Relaxed surfaces of PtSO4 (Im-3m)

Miller indices refer to the conventional cell with roughly a = 11.5 Å. A slab's termination, or an adsorbate's site, needn't be the most stable one. Unless it was free, the lattice is the bulk crystal's, which may come from another functional.

A (111) slab (72 O, 18 Pt and 18 S atoms), relaxed in r2SCAN with the first 36 atoms held:
108
Lattice="16.0904 0 0 8.0452 13.9347 0 0 0 23.1708" pbc="T T F"
O 6.343 2.003 9.145
O 9.747 2.003 9.145
O 4.907 4.492 9.145
O 11.184 4.492 9.145
O 6.608 7.439 9.145
O 9.482 7.439 9.145
Pt 3.07 1.772 9.472
Pt 13.021 1.772 9.472
Pt 8.045 10.39 9.472
O 12.952 5.819 10.083
O 19.229 5.819 10.083
O 11.515 8.307 10.083
O 20.666 8.307 10.083
O 14.654 13.743 10.083
O 17.527 13.743 10.083
S 6.034 1.161 10.336
S 10.056 1.161 10.336
S 4.023 4.645 10.336
S 12.068 4.645 10.336
S 6.034 8.129 10.336
S 10.056 8.129 10.336
O 4.575 0.983 10.589
O 11.515 0.983 10.589
O 3.139 3.471 10.589
O 12.952 3.471 10.589
O 6.608 9.481 10.589
O 9.482 9.481 10.589
Pt 13.021 7.517 11.2
Pt 19.16 7.517 11.2
Pt 16.09 12.834 11.2
O 6.608 1.85 11.527
O 9.482 1.85 11.527
O 4.907 4.798 11.527
O 11.184 4.798 11.527
O 6.343 7.286 11.527
O 9.747 7.286 11.527
O 14.407 3.071 5.662
O 17.776 3.071 5.66
O 9.858 10.942 5.659
O 22.308 10.936 5.661
O 11.545 13.862 5.658
O 20.625 13.851 5.661
Pt 16.091 4.119 6.209
Pt 11.609 11.877 6.204
Pt 20.56 11.87 6.215
O 5.176 1.36 6.679
O 10.913 1.358 6.682
O 3.766 3.801 6.68
O 12.327 3.802 6.682
O 6.633 8.772 6.683
O 9.454 8.774 6.679
S 4.297 0.188 6.905
S 11.789 0.184 6.91
S 2.312 3.629 6.907
S 13.781 3.629 6.909
S 6.054 10.117 6.911
S 10.031 10.12 6.905
O 14.419 4.986 7.027
O 17.765 4.986 7.025
O 11.525 9.995 7.021
O 20.651 9.989 7.036
O 13.197 12.891 7.021
O 18.977 12.89 7.036
Pt 5.086 2.936 7.906
Pt 11.005 2.936 7.906
Pt 8.045 8.062 7.906
O 3.385 0.287 8.086
O 12.706 0.287 8.086
O 1.941 2.789 8.087
O 14.151 2.789 8.089
O 6.602 10.861 8.086
O 9.49 10.86 8.087
O 14.149 6.5 12.585
O 18.029 6.504 12.585
O 12.707 9.001 12.588
O 19.478 9.003 12.585
O 14.65 12.36 12.589
O 17.537 12.364 12.582
Pt 8.045 1.227 12.766
Pt 5.085 6.353 12.766
Pt 11.004 6.354 12.766
O 14.413 4.299 13.639
O 17.764 4.3 13.635
O 10.929 10.334 13.633
O 21.247 10.333 13.648
O 12.606 13.235 13.632
O 19.572 13.23 13.647
S 13.778 5.657 13.762
S 18.399 5.657 13.761
S 11.786 9.105 13.762
S 20.391 9.102 13.765
S 14.1 13.106 13.762
S 18.078 13.104 13.764
O 6.634 0.516 13.991
O 9.455 0.515 13.991
O 3.763 5.486 13.989
O 12.324 5.487 13.991
O 5.177 7.929 13.992
O 10.912 7.931 13.99
Pt 16.089 5.161 14.457
Pt 19.659 11.347 14.464
Pt 12.511 11.355 14.455
O 14.406 6.209 15.011
O 17.771 6.208 15.01
O 12.575 9.375 15.012
O 19.594 9.364 15.012
O 14.259 12.287 15.012
O 17.907 12.281 15.01

A (111) slab (72 O, 18 Pt and 18 S atoms), relaxed in r2SCAN with the first 36 atoms held:
108
Lattice="16.0904 0 0 8.0452 13.9347 0 0 0 23.1708" pbc="T T F"
O 14.407 3.071 5.662
O 17.776 3.071 5.66
O 9.858 10.942 5.659
O 22.308 10.936 5.661
O 11.545 13.862 5.658
O 20.625 13.851 5.661
Pt 16.091 4.119 6.209
Pt 11.609 11.877 6.204
Pt 20.56 11.87 6.215
O 5.176 1.36 6.679
O 10.913 1.358 6.682
O 3.766 3.801 6.68
O 12.327 3.802 6.682
O 6.633 8.772 6.683
O 9.454 8.774 6.679
S 4.297 0.188 6.905
S 11.789 0.184 6.91
S 2.312 3.629 6.907
S 13.781 3.629 6.909
S 6.054 10.117 6.911
S 10.031 10.12 6.905
O 14.419 4.986 7.027
O 17.765 4.986 7.025
O 11.525 9.995 7.021
O 20.651 9.989 7.036
O 13.197 12.891 7.021
O 18.977 12.89 7.036
Pt 5.086 2.936 7.906
Pt 11.005 2.936 7.906
Pt 8.045 8.062 7.906
O 3.385 0.287 8.086
O 12.706 0.287 8.086
O 1.941 2.789 8.087
O 14.151 2.789 8.089
O 6.602 10.861 8.086
O 9.49 10.86 8.087
O 11.13 4.53 9.141
O 6.318 1.87 9.18
O 9.689 2.098 9.193
O 4.84 4.509 9.215
O 6.658 7.363 9.204
O 9.574 7.516 9.186
Pt 3.157 1.825 9.414
Pt 12.905 1.839 9.408
Pt 8.026 10.274 9.412
O 12.803 5.882 10.142
O 20.692 8.159 10.1
O 17.385 13.87 10.101
O 19.17 5.767 10.291
S 5.98 1.156 10.442
S 9.996 1.249 10.374
S 4.002 4.604 10.442
S 11.975 4.662 10.357
S 6.065 8.058 10.378
S 10.018 8.166 10.449
O 11.487 8.393 10.373
O 14.563 13.703 10.369
O 11.455 1.01 10.583
O 12.897 3.509 10.581
O 6.584 9.442 10.589
O 4.512 1.005 10.664
O 3.125 3.416 10.66
O 9.405 9.509 10.67
Pt 19.345 7.444 11.413
O 11.063 4.738 11.535
Pt 12.863 7.386 11.49
Pt 16.152 13.041 11.459
O 9.484 1.947 11.586
O 6.537 1.955 11.577
O 4.918 4.712 11.615
O 6.404 7.26 11.589
O 9.607 7.294 11.592
O 14.062 6.263 12.644
O 19.787 9.066 12.552
O 17.802 12.663 12.555
O 18.136 6.638 12.84
Pt 7.999 1.393 12.884
Pt 5.177 6.283 12.906
Pt 10.831 6.268 12.863
O 12.85 8.713 13.02
O 15.004 12.371 13.005
O 12.689 13.194 13.331
O 10.944 10.244 13.374
O 17.776 4.325 13.657
O 14.37 4.148 13.765
S 13.687 5.482 13.865
S 18.434 5.653 13.919
S 11.685 9.043 13.898
S 20.451 9.092 13.89
S 14.095 13.183 13.869
S 18.093 13.224 13.913
O 21.25 10.357 14.001
O 6.543 0.632 14.094
O 9.427 0.618 14.141
O 12.223 5.341 14.057
O 5.228 7.912 14.137
O 10.771 7.892 14.111
O 19.585 13.294 14.059
O 3.797 5.458 14.158
Pt 12.361 11.415 14.337
Pt 16.057 5.081 14.528
Pt 19.531 11.308 14.636
O 19.433 9.262 14.985
O 17.711 12.252 14.995
O 14.32 6.069 15.097
O 17.734 6.106 15.168
O 12.219 9.54 15.207
O 13.931 12.467 15.176

A (111) slab with CO added as an adsorbate (1 C, 73 O, 18 Pt and 18 S atoms), relaxed in r2SCAN with the first 36 atoms held:
110
Lattice="16.0904 0 0 8.0452 13.9347 0 0 0 23.1708" pbc="T T F"
O 14.407 3.071 5.662
O 17.776 3.071 5.66
O 9.858 10.942 5.659
O 22.308 10.936 5.661
O 11.545 13.862 5.658
O 20.625 13.851 5.661
Pt 16.091 4.119 6.209
Pt 11.609 11.877 6.204
Pt 20.56 11.87 6.215
O 5.176 1.36 6.679
O 10.913 1.358 6.682
O 3.766 3.801 6.68
O 12.327 3.802 6.682
O 6.633 8.772 6.683
O 9.454 8.774 6.679
S 4.297 0.188 6.905
S 11.789 0.184 6.91
S 2.312 3.629 6.907
S 13.781 3.629 6.909
S 6.054 10.117 6.911
S 10.031 10.12 6.905
O 14.419 4.986 7.027
O 17.765 4.986 7.025
O 11.525 9.995 7.021
O 20.651 9.989 7.036
O 13.197 12.891 7.021
O 18.977 12.89 7.036
Pt 5.086 2.936 7.906
Pt 11.005 2.936 7.906
Pt 8.045 8.062 7.906
O 3.385 0.287 8.086
O 12.706 0.287 8.086
O 1.941 2.789 8.087
O 14.151 2.789 8.089
O 6.602 10.861 8.086
O 9.49 10.86 8.087
O 11.068 4.551 9.1
O 6.295 1.85 9.201
O 9.648 2.12 9.155
O 4.848 4.505 9.216
O 6.655 7.369 9.204
O 9.579 7.551 9.217
Pt 3.146 1.826 9.412
Pt 12.906 1.829 9.438
Pt 8.021 10.285 9.412
O 12.712 5.928 10.097
O 20.688 8.172 10.094
O 17.31 13.905 10.069
S 9.933 1.276 10.345
S 11.896 4.703 10.327
O 19.173 5.773 10.266
S 3.999 4.608 10.435
S 6.06 8.066 10.376
O 11.48 8.45 10.422
O 14.517 13.685 10.406
S 5.944 1.143 10.462
S 10.011 8.213 10.478
C 14.642 0.87 10.589
O 11.387 1.027 10.568
O 12.813 3.557 10.579
O 6.581 9.447 10.59
O 4.473 0.993 10.672
O 3.118 3.423 10.654
O 9.398 9.559 10.681
O 22.631 13.758 11.034
Pt 19.333 7.447 11.394
O 9.41 1.993 11.541
O 10.954 4.795 11.481
Pt 12.848 7.383 11.49
Pt 16.137 13.049 11.463
O 6.482 1.941 11.606
O 4.905 4.721 11.615
O 6.392 7.264 11.586
O 9.589 7.363 11.634
O 19.758 9.07 12.542
O 17.818 12.703 12.523
O 14.031 6.18 12.578
O 18.112 6.621 12.8
Pt 7.979 1.406 12.882
Pt 5.157 6.295 12.903
Pt 10.804 6.28 12.864
O 15.045 12.362 13.042
O 12.895 8.659 13.067
O 12.722 13.17 13.343
O 10.994 10.211 13.383
O 17.759 4.326 13.667
O 14.356 4.116 13.77
S 13.659 5.445 13.829
S 18.408 5.662 13.903
S 11.724 9.013 13.93
S 20.433 9.108 13.873
S 14.122 13.17 13.896
S 18.107 13.261 13.883
O 12.195 5.292 14.015
O 21.241 10.369 13.969
O 19.599 13.324 14.027
O 6.562 0.622 14.124
O 9.45 0.659 14.108
O 5.205 7.927 14.13
O 3.771 5.48 14.155
O 10.805 7.869 14.156
Pt 12.397 11.391 14.356
Pt 16.031 5.085 14.513
Pt 19.534 11.338 14.608
O 14.281 6.076 15.045
O 19.422 9.296 14.972
O 17.72 12.293 14.967
O 17.696 6.139 15.137
O 12.252 9.523 15.235
O 13.952 12.457 15.202

A (111) slab with CO added as an adsorbate (1 C, 73 O, 18 Pt and 18 S atoms), relaxed in r2SCAN with the first 36 atoms held:
110
Lattice="16.0904 0 0 8.0452 13.9347 0 0 0 23.1708" pbc="T T F"
O 14.407 3.071 5.662
O 17.776 3.071 5.66
O 9.858 10.942 5.659
O 22.308 10.936 5.661
O 11.545 13.862 5.658
O 20.625 13.851 5.661
Pt 16.091 4.119 6.209
Pt 11.609 11.877 6.204
Pt 20.56 11.87 6.215
O 5.176 1.36 6.679
O 10.913 1.358 6.682
O 3.766 3.801 6.68
O 12.327 3.802 6.682
O 6.633 8.772 6.683
O 9.454 8.774 6.679
S 4.297 0.188 6.905
S 11.789 0.184 6.91
S 2.312 3.629 6.907
S 13.781 3.629 6.909
S 6.054 10.117 6.911
S 10.031 10.12 6.905
O 14.419 4.986 7.027
O 17.765 4.986 7.025
O 11.525 9.995 7.021
O 20.651 9.989 7.036
O 13.197 12.891 7.021
O 18.977 12.89 7.036
Pt 5.086 2.936 7.906
Pt 11.005 2.936 7.906
Pt 8.045 8.062 7.906
O 3.385 0.287 8.086
O 12.706 0.287 8.086
O 1.941 2.789 8.087
O 14.151 2.789 8.089
O 6.602 10.861 8.086
O 9.49 10.86 8.087
O 11.133 4.524 9.147
O 6.317 1.868 9.178
O 9.69 2.095 9.193
O 4.829 4.499 9.225
O 6.659 7.324 9.182
O 9.572 7.491 9.176
Pt 3.154 1.817 9.413
Pt 12.906 1.834 9.407
Pt 8.021 10.287 9.438
O 12.808 5.87 10.149
O 20.688 8.103 10.086
O 17.386 13.865 10.096
O 19.154 5.745 10.302
S 5.98 1.151 10.439
S 9.996 1.243 10.372
S 11.98 4.651 10.363
S 6.061 8.001 10.365
S 10.016 8.134 10.443
O 11.484 8.366 10.367
O 14.564 13.698 10.362
S 3.989 4.585 10.451
C 8.02 12.351 10.547
O 11.455 1.004 10.581
O 12.903 3.499 10.584
O 6.576 9.38 10.592
O 4.512 0.998 10.661
O 3.112 3.397 10.665
O 9.401 9.475 10.672
Pt 19.34 7.422 11.416
O 8.681 12.561 11.448
O 11.069 4.723 11.541
Pt 12.863 7.374 11.495
Pt 16.152 13.033 11.453
O 6.536 1.947 11.576
O 9.484 1.939 11.585
O 4.902 4.687 11.626
O 6.402 7.189 11.566
O 9.605 7.257 11.581
O 19.789 9.049 12.544
O 17.801 12.651 12.548
O 14.061 6.254 12.653
Pt 7.999 1.382 12.882
Pt 5.171 6.258 12.908
Pt 10.83 6.252 12.867
O 18.132 6.631 12.852
O 12.847 8.703 13.023
O 15.002 12.361 12.998
O 12.688 13.184 13.322
O 10.94 10.233 13.366
O 17.772 4.32 13.675
O 14.367 4.142 13.782
S 13.684 5.477 13.877
S 18.43 5.649 13.934
S 11.679 9.034 13.895
S 20.456 9.077 13.881
S 14.092 13.172 13.862
S 18.094 13.211 13.905
O 21.255 10.344 13.988
O 19.587 13.281 14.048
O 6.541 0.621 14.088
O 9.428 0.604 14.136
O 12.22 5.337 14.068
O 5.234 7.899 14.128
O 10.765 7.882 14.108
O 3.793 5.454 14.174
Pt 12.356 11.406 14.33
Pt 16.053 5.078 14.544
Pt 19.535 11.295 14.626
O 19.44 9.25 14.977
O 17.716 12.237 14.988
O 14.316 6.068 15.107
O 17.729 6.106 15.181
O 12.209 9.533 15.205
O 13.927 12.456 15.168

A (111) slab with CO added as an adsorbate (1 C, 73 O, 18 Pt and 18 S atoms), relaxed in r2SCAN with the first 36 atoms held:
110
Lattice="16.0904 0 0 8.0452 13.9347 0 0 0 23.1708" pbc="T T F"
O 14.407 3.071 5.662
O 17.776 3.071 5.66
O 9.858 10.942 5.659
O 22.308 10.936 5.661
O 11.545 13.862 5.658
O 20.625 13.851 5.661
Pt 16.091 4.119 6.209
Pt 11.609 11.877 6.204
Pt 20.56 11.87 6.215
O 5.176 1.36 6.679
O 10.913 1.358 6.682
O 3.766 3.801 6.68
O 12.327 3.802 6.682
O 6.633 8.772 6.683
O 9.454 8.774 6.679
S 4.297 0.188 6.905
S 11.789 0.184 6.91
S 2.312 3.629 6.907
S 13.781 3.629 6.909
S 6.054 10.117 6.911
S 10.031 10.12 6.905
O 14.419 4.986 7.027
O 17.765 4.986 7.025
O 11.525 9.995 7.021
O 20.651 9.989 7.036
O 13.197 12.891 7.021
O 18.977 12.89 7.036
Pt 5.086 2.936 7.906
Pt 11.005 2.936 7.906
Pt 8.045 8.062 7.906
O 3.385 0.287 8.086
O 12.706 0.287 8.086
O 1.941 2.789 8.087
O 14.151 2.789 8.089
O 6.602 10.861 8.086
O 9.49 10.86 8.087
O 11.132 4.53 9.141
O 6.344 1.886 9.165
O 9.699 2.095 9.201
O 4.872 4.523 9.2
O 6.661 7.374 9.213
O 9.576 7.517 9.185
Pt 3.149 1.816 9.439
Pt 12.911 1.841 9.407
Pt 8.03 10.279 9.411
O 12.805 5.884 10.138
O 20.701 8.177 10.11
O 17.405 13.868 10.109
O 19.207 5.784 10.282
S 6.019 1.173 10.431
S 10.012 1.248 10.381
S 4.045 4.626 10.434
S 11.979 4.664 10.355
S 6.074 8.074 10.386
S 10.022 8.168 10.448
O 11.491 8.394 10.369
O 14.598 13.719 10.354
C 1.336 0.777 10.521
O 11.471 1.011 10.587
O 12.902 3.512 10.579
O 6.592 9.458 10.593
O 4.553 1.022 10.664
O 3.176 3.438 10.667
O 9.41 9.512 10.668
Pt 19.357 7.454 11.418
O 1.472 0.138 11.452
O 11.068 4.741 11.535
Pt 12.868 7.389 11.485
Pt 16.168 13.043 11.464
O 9.504 1.947 11.594
O 6.579 1.973 11.561
O 4.97 4.742 11.599
O 6.416 7.28 11.598
O 9.612 7.297 11.591
O 14.071 6.266 12.636
O 19.79 9.073 12.568
O 17.811 12.663 12.57
O 18.147 6.641 12.838
Pt 8.017 1.397 12.887
Pt 5.193 6.297 12.91
Pt 10.838 6.272 12.862
O 12.859 8.717 13.015
O 15.014 12.376 13.006
O 12.699 13.201 13.323
O 10.953 10.249 13.366
O 17.788 4.328 13.655
O 14.381 4.153 13.76
S 13.697 5.487 13.859
S 18.446 5.656 13.918
S 11.693 9.049 13.892
S 20.454 9.097 13.906
S 14.102 13.19 13.866
S 18.098 13.226 13.928
O 21.254 10.362 14.018
O 6.551 0.639 14.089
O 12.233 5.346 14.053
O 10.779 7.898 14.106
O 19.59 13.297 14.077
O 9.432 0.62 14.153
O 3.81 5.462 14.155
O 5.232 7.918 14.152
Pt 12.368 11.422 14.33
Pt 16.068 5.085 14.525
Pt 19.534 11.312 14.653
O 19.437 9.266 15.001
O 17.715 12.255 15.011
O 14.331 6.076 15.089
O 17.745 6.109 15.166
O 12.226 9.547 15.201
O 13.934 12.476 15.173

A (111) slab with CO added as an adsorbate (1 C, 73 O, 18 Pt and 18 S atoms), relaxed in r2SCAN with the first 36 atoms held:
110
Lattice="16.0904 0 0 8.0452 13.9347 0 0 0 23.1708" pbc="T T F"
O 14.407 3.071 5.662
O 17.776 3.071 5.66
O 9.858 10.942 5.659
O 22.308 10.936 5.661
O 11.545 13.862 5.658
O 20.625 13.851 5.661
Pt 16.091 4.119 6.209
Pt 11.609 11.877 6.204
Pt 20.56 11.87 6.215
O 5.176 1.36 6.679
O 10.913 1.358 6.682
O 3.766 3.801 6.68
O 12.327 3.802 6.682
O 6.633 8.772 6.683
O 9.454 8.774 6.679
S 4.297 0.188 6.905
S 11.789 0.184 6.91
S 2.312 3.629 6.907
S 13.781 3.629 6.909
S 6.054 10.117 6.911
S 10.031 10.12 6.905
O 14.419 4.986 7.027
O 17.765 4.986 7.025
O 11.525 9.995 7.021
O 20.651 9.989 7.036
O 13.197 12.891 7.021
O 18.977 12.89 7.036
Pt 5.086 2.936 7.906
Pt 11.005 2.936 7.906
Pt 8.045 8.062 7.906
O 3.385 0.287 8.086
O 12.706 0.287 8.086
O 1.941 2.789 8.087
O 14.151 2.789 8.089
O 6.602 10.861 8.086
O 9.49 10.86 8.087
O 11.054 4.554 9.09
O 6.295 1.85 9.2
O 9.646 2.12 9.152
O 4.86 4.502 9.219
O 6.649 7.376 9.203
O 9.58 7.562 9.227
Pt 3.147 1.827 9.412
Pt 12.906 1.835 9.436
Pt 8.021 10.288 9.412
O 12.688 5.945 10.077
O 20.687 8.187 10.101
O 17.313 13.905 10.069
O 19.182 5.778 10.249
S 9.933 1.278 10.343
S 11.88 4.715 10.317
S 4.002 4.61 10.432
S 6.059 8.072 10.379
O 11.48 8.467 10.432
O 14.519 13.686 10.404
S 5.943 1.143 10.463
S 10.011 8.229 10.487
C 14.624 0.88 10.617
O 11.388 1.031 10.564
O 3.118 3.428 10.649
O 12.801 3.575 10.574
O 6.585 9.451 10.595
O 4.474 0.993 10.673
O 9.399 9.575 10.685
O 22.711 13.698 10.839
Pt 19.329 7.444 11.388
O 9.412 1.995 11.54
O 10.934 4.811 11.467
Pt 12.845 7.38 11.485
Pt 16.139 13.05 11.463
O 6.482 1.943 11.605
O 4.899 4.725 11.618
O 6.39 7.266 11.586
O 9.587 7.382 11.645
O 17.817 12.702 12.525
O 14.017 6.145 12.55
O 19.734 9.063 12.551
O 18.101 6.589 12.768
Pt 7.981 1.409 12.88
Pt 5.153 6.301 12.903
Pt 10.8 6.282 12.864
O 15.049 12.362 13.04
O 12.91 8.64 13.076
O 12.727 13.166 13.349
O 11.014 10.196 13.388
O 17.754 4.322 13.697
O 14.355 4.111 13.787
S 13.65 5.435 13.817
S 18.4 5.665 13.9
S 11.743 9 13.939
S 20.429 9.113 13.87
O 21.242 10.374 13.944
S 14.128 13.168 13.898
S 18.117 13.271 13.879
O 12.187 5.277 14.004
O 19.61 13.335 14.01
O 6.566 0.621 14.123
O 9.458 0.669 14.101
O 5.204 7.933 14.126
O 3.763 5.492 14.156
O 10.82 7.86 14.171
Pt 12.411 11.383 14.356
Pt 16.023 5.103 14.518
Pt 19.546 11.351 14.601
O 14.266 6.097 15.02
O 19.435 9.314 14.981
O 17.739 12.311 14.973
O 17.687 6.172 15.121
O 12.274 9.516 15.241
O 13.964 12.455 15.205

A (111) slab with CO added as an adsorbate (1 C, 73 O, 18 Pt and 18 S atoms), relaxed in r2SCAN with the first 36 atoms held:
110
Lattice="16.0904 0 0 8.0452 13.9347 0 0 0 23.1708" pbc="T T F"
O 14.407 3.071 5.662
O 17.776 3.071 5.66
O 9.858 10.942 5.659
O 22.308 10.936 5.661
O 11.545 13.862 5.658
O 20.625 13.851 5.661
Pt 16.091 4.119 6.209
Pt 11.609 11.877 6.204
Pt 20.56 11.87 6.215
O 5.176 1.36 6.679
O 10.913 1.358 6.682
O 3.766 3.801 6.68
O 12.327 3.802 6.682
O 6.633 8.772 6.683
O 9.454 8.774 6.679
S 4.297 0.188 6.905
S 11.789 0.184 6.91
S 2.312 3.629 6.907
S 13.781 3.629 6.909
S 6.054 10.117 6.911
S 10.031 10.12 6.905
O 14.419 4.986 7.027
O 17.765 4.986 7.025
O 11.525 9.995 7.021
O 20.651 9.989 7.036
O 13.197 12.891 7.021
O 18.977 12.89 7.036
Pt 5.086 2.936 7.906
Pt 11.005 2.936 7.906
Pt 8.045 8.062 7.906
O 3.385 0.287 8.086
O 12.706 0.287 8.086
O 1.941 2.789 8.087
O 14.151 2.789 8.089
O 6.602 10.861 8.086
O 9.49 10.86 8.087
O 11.12 4.527 9.143
O 6.316 1.871 9.184
O 9.694 2.08 9.188
O 4.847 4.508 9.217
O 6.655 7.369 9.206
O 9.575 7.518 9.188
Pt 3.155 1.827 9.414
Pt 12.907 1.838 9.407
Pt 8.026 10.275 9.413
O 12.789 5.883 10.14
O 20.689 8.17 10.103
O 17.384 13.869 10.13
O 19.175 5.772 10.28
S 10.009 1.247 10.38
S 4.004 4.608 10.44
S 11.966 4.66 10.359
S 6.062 8.065 10.38
O 11.483 8.395 10.385
O 14.569 13.718 10.394
S 5.976 1.167 10.45
S 10.014 8.166 10.455
O 11.468 0.992 10.575
O 12.892 3.51 10.581
O 6.583 9.447 10.591
O 4.508 1.008 10.667
O 3.124 3.421 10.657
O 9.4 9.509 10.675
Pt 19.34 7.445 11.41
O 11.055 4.733 11.537
Pt 12.855 7.377 11.497
Pt 16.149 13.095 11.51
O 6.524 1.978 11.582
O 9.515 1.954 11.591
O 4.914 4.718 11.616
O 6.399 7.265 11.59
O 9.599 7.291 11.594
O 14.05 6.235 12.636
O 19.769 9.068 12.557
O 17.791 12.686 12.593
O 18.125 6.625 12.823
Pt 7.986 1.46 12.928
Pt 5.171 6.29 12.909
Pt 10.818 6.259 12.869
O 12.852 8.694 13.038
O 14.998 12.394 13.032
O 12.67 13.189 13.33
O 10.946 10.231 13.367
O 17.766 4.328 13.679
O 14.364 4.143 13.793
C 8.1 3.566 13.887
S 13.675 5.476 13.872
S 18.425 5.66 13.92
S 11.681 9.032 13.904
S 20.437 9.098 13.892
S 14.069 13.195 13.884
O 21.233 10.366 14.001
S 18.078 13.235 13.957
O 6.5 0.65 14.105
O 12.212 5.334 14.064
O 5.22 7.922 14.138
O 10.764 7.884 14.118
O 19.57 13.307 14.102
O 9.402 0.62 14.195
O 3.788 5.469 14.161
Pt 12.347 11.41 14.339
O 7.208 4.036 14.42
Pt 16.048 5.094 14.541
Pt 19.518 11.313 14.655
O 19.422 9.267 14.99
O 17.698 12.25 15.029
O 14.306 6.086 15.094
O 17.724 6.133 15.161
O 12.206 9.538 15.213
O 13.901 12.48 15.19
